Relaxed structures: FePd6Ni

In FePd6Ni, every Ni atom was replaced by Ru, Ir or Au. Each began in the structure of FePd6Ni, and the atoms and the lattice relaxed within its symmetry.

FePd6Au (P4/mmm), spin-polarized, relaxed in PBEsol (Quantum ESPRESSO):
{"group": "P4/mmm", "cell": {"a": 3.88, "c": 7.748}, "sites": [["Au", "1b", 0, 0, 0.5], ["Fe", "1a", 0, 0, 0], ["Pd", "1c", 0.5, 0.5, 0], ["Pd", "1d", 0.5, 0.5, 0.5], ["Pd", "4i", 0, 0.5, 0.2387]]}

FePd6Au (P4/mmm), held on the lattice of FePd6Ni, spin-polarized, relaxed in PBEsol (Quantum ESPRESSO):
{"group": "P4/mmm", "cell": {"a": 3.813, "c": 7.612}, "sites": [["Au", "1b", 0, 0, 0.5], ["Fe", "1a", 0, 0, 0], ["Pd", "1c", 0.5, 0.5, 0], ["Pd", "1d", 0.5, 0.5, 0.5], ["Pd", "4i", 0, 0.5, 0.2391]]}
